Relaxed structures: F-43m YNiSb(100) on P42/mnm FeF2(001)

2 cells of YNiSb(100) on 2 of FeF2(001), with [001] along [110]; the film is strained by +3.5% and +3.5% in the plane and −1.3% along its normal. The learned potential PET-MAD placed the film on the substrate, for up to three pairs of terminations. DFT then relaxed up to 6 Å on each side of the interface, with the rest of the substrate held and the rest of the film rigid, and the same atoms of each slab alone.

The interface (56 F, 28 Fe, 14 Ni, 14 Sb and 14 Y atoms), relaxed in r2SCAN+rVV10:
126
Lattice="4.6183 4.6183 0 -4.6183 4.6183 0 0 0 57.6" pbc="T T F"
F -3.61 3.615 7.201
F 1.008 3.615 7.201
F -1.007 5.621 7.201
F 3.611 5.621 7.201
Fe -2.307 2.31 7.418
Fe -2.307 6.928 7.418
Fe 0 0.001 8.695
Fe 0 4.619 8.695
F 1.37 1.374 8.893
F -1.369 3.243 8.895
F 1.37 5.992 8.893
F -1.369 7.861 8.895
F -0.905 0.908 10.382
F -3.709 3.716 10.381
F 0.909 3.716 10.381
F -0.905 5.527 10.382
Fe -2.31 2.31 10.457
Fe 2.308 2.31 10.457
Fe 0 0 11.979
F 1.391 1.391 11.979
F -1.391 3.227 11.979
F 3.227 3.227 11.979
Fe 0 4.618 11.979
F 1.391 6.01 11.979
F -0.918 0.918 13.644
Fe -2.309 2.309 13.644
Fe 2.309 2.309 13.644
F -3.7 3.7 13.644
F 0.918 3.7 13.644
F -0.918 5.536 13.644
Fe 0 0 15.31
F 1.391 1.391 15.31
F -1.391 3.227 15.31
F 3.227 3.227 15.31
Fe 0 4.618 15.31
F 1.391 6.01 15.31
F -0.918 0.918 16.975
Fe -2.309 2.309 16.975
Fe 2.309 2.309 16.975
F -3.7 3.7 16.975
F 0.918 3.7 16.975
F -0.918 5.536 16.975
Fe 0 0 18.64
F 1.391 1.391 18.64
F -1.391 3.227 18.64
F 3.227 3.227 18.64
Fe 0 4.618 18.64
F 1.391 6.01 18.64
F -0.918 0.918 20.306
Fe -2.309 2.309 20.306
Fe 2.309 2.309 20.306
F -3.7 3.7 20.306
F 0.918 3.7 20.306
F -0.918 5.536 20.306
Fe 0 0 21.971
F 1.391 1.391 21.971
F -1.391 3.227 21.971
F 3.227 3.227 21.971
Fe 0 4.618 21.971
F 1.391 6.01 21.971
F -0.918 0.918 23.636
Fe -2.309 2.309 23.636
Fe 2.309 2.309 23.636
F -3.7 3.7 23.636
F 0.918 3.7 23.636
F -0.918 5.536 23.636
F -1.406 3.26 25.268
F 3.175 3.258 25.294
Fe 0.005 4.637 25.279
F -3.21 5.975 25.268
F 1.445 5.976 25.293
Fe -0.004 9.218 25.28
F -0.801 0.944 26.946
Fe -2.236 2.305 26.928
Fe 2.241 2.31 26.929
F 0.806 3.672 26.943
F -0.889 5.61 26.911
F 0.893 8.241 26.909
F -1.478 3.312 28.599
F 2.917 3.359 28.58
Fe -0.019 4.719 28.592
F -3.133 5.915 28.598
F 1.704 5.875 28.578
Fe 0.025 9.125 28.594
Ni 0.011 6.918 29.843
Y -2.099 2.295 30.622
Y 2.123 2.304 30.62
Sb 0.017 4.719 31.155
Sb 0.006 9.113 31.156
Ni -2.297 4.606 32.457
Ni 2.321 4.607 32.483
Sb -2.283 2.295 33.966
Sb -2.312 6.917 33.965
Y -4.602 4.603 34.123
Y 0.008 4.609 34.123
Ni 0.012 2.297 35.606
Ni 0.012 6.915 35.606
Y -2.297 2.297 37.164
Sb -4.606 4.606 37.164
Sb 0.012 4.606 37.164
Y -2.297 6.915 37.164
Ni -2.297 4.606 38.721
Ni 2.321 4.606 38.721
Sb -2.297 2.297 40.278
Y -4.606 4.606 40.278
Y 0.012 4.606 40.278
Sb -2.297 6.915 40.278
Ni 0.012 2.297 41.835
Ni 0.012 6.915 41.835
Y -2.297 2.297 43.392
Sb -4.606 4.606 43.392
Sb 0.012 4.606 43.392
Y -2.297 6.915 43.392
Ni -2.297 4.606 44.95
Ni 2.321 4.606 44.95
Y -4.596 4.607 46.5
Y 0.003 4.609 46.5
Sb -2.297 6.928 46.494
Sb 2.323 6.905 46.494
Ni 0.011 2.299 48.035
Ni 0.011 6.919 48.035
Y 2.323 2.405 49.572
Sb -4.598 4.614 49.644
Sb 0.002 4.612 49.644
Y 2.322 6.822 49.574
Ni -2.3 4.608 50.6

The strained slab of F-43m YNiSb(100) alone (14 Ni, 14 Sb and 14 Y atoms), relaxed in r2SCAN+rVV10:
42
Lattice="4.6183 4.6183 0 -4.6183 4.6183 0 0 0 34.56" pbc="T T F"
Ni 0.014 6.913 7.009
Sb 0.013 4.606 7.909
Sb 0.014 9.219 7.909
Y -2.189 2.294 7.978
Y 2.215 2.295 7.978
Ni -2.295 4.604 9.536
Ni 2.323 4.604 9.536
Sb -2.286 2.293 11.059
Y 0.013 4.615 11.051
Sb -2.305 6.912 11.059
Y 0.013 9.208 11.051
Ni 0.014 2.293 12.609
Ni 0.014 6.911 12.609
Sb 0.014 4.602 14.166
Y -2.295 6.911 14.166
Y 2.323 6.911 14.166
Sb 0.014 9.22 14.166
Ni -2.295 4.602 15.723
Ni 2.323 4.602 15.723
Y 0.014 4.602 17.281
Sb -2.295 6.911 17.281
Sb 2.323 6.911 17.281
Y 0.014 9.22 17.281
Ni 0.014 2.293 18.838
Ni 0.014 6.911 18.838
Sb 0.014 4.602 20.395
Y -2.295 6.911 20.395
Y 2.323 6.911 20.395
Sb 0.014 9.22 20.395
Ni -2.295 4.602 21.952
Ni 2.323 4.602 21.952
Y -4.594 4.603 23.503
Y 0.005 4.605 23.503
Sb -2.295 6.924 23.496
Sb 2.325 6.901 23.497
Ni 0.013 2.295 25.037
Ni 0.013 6.914 25.038
Y 2.325 2.401 26.574
Sb -4.596 4.61 26.647
Sb 0.004 4.608 26.647
Y 2.324 6.818 26.577
Ni -2.298 4.604 27.602
